Relaxed structures: Pnna GeAsSe(001) on Fm-3m HfO2(110)

1 cell of GeAsSe(001) on 3 of HfO2(110), with [100] along [001]; the film is strained by +4.9% and −1.1% in the plane and −1.4% along its normal. The learned potential PET-MAD placed the film on the substrate, for up to three pairs of terminations. DFT then relaxed up to 6 Å on each side of the interface, with the rest of the substrate held and the rest of the film rigid, and the same atoms of each slab alone.

The strained slab of Pnna GeAsSe(001) alone (16 As, 16 Ge and 16 Se atoms), relaxed in r2SCAN+rVV10:
48
Lattice="0 5.0379 0 -10.6871 0 0 0 0 34.56" pbc="T T F"
Se -0.27 3.047 6.81
Se -7.631 4.81 6.811
As -3.057 0.563 7.115
As -4.843 2.255 7.115
Ge -9.295 3.928 8.25
Ge -6.621 1.156 8.478
Ge -1.28 1.665 8.478
Ge -3.95 3.928 8.717
As -10.194 0.564 9.851
As -8.395 2.254 9.851
Se -2.267 3.068 10.142
Se -5.633 4.788 10.14
Se -2.305 0.543 12.718
Se -5.596 2.268 12.714
As -10.202 3.086 12.956
As -8.387 4.773 12.96
Ge -3.952 1.404 14.175
Ge -6.615 3.681 14.355
Ge -1.287 4.168 14.359
Ge -9.293 1.413 14.552
As -3.047 3.079 15.762
As -4.86 4.776 15.768
Se -0.249 0.517 16.003
Se -7.652 2.3 16.008
Se -0.252 3.038 18.563
Se -7.649 4.803 18.56
As -3.043 0.56 18.787
As -4.866 2.252 18.798
Ge -9.293 3.92 20.016
Ge -6.615 1.15 20.211
Ge -1.289 1.645 20.203
Ge -3.942 3.924 20.378
As -10.2 0.564 21.606
As -8.383 2.245 21.61
Se -2.301 3.06 21.843
Se -5.588 4.775 21.843
Se -2.262 0.554 24.406
Se -5.628 2.255 24.406
As -10.194 3.079 24.709
As -8.385 4.767 24.711
Ge -3.945 1.404 25.832
Ge -6.618 3.656 26.077
Ge -1.279 4.186 26.077
Ge -9.29 1.405 26.305
As -3.058 3.077 27.434
As -4.841 4.771 27.431
Se -0.25 0.511 27.751
Se -7.647 2.294 27.753
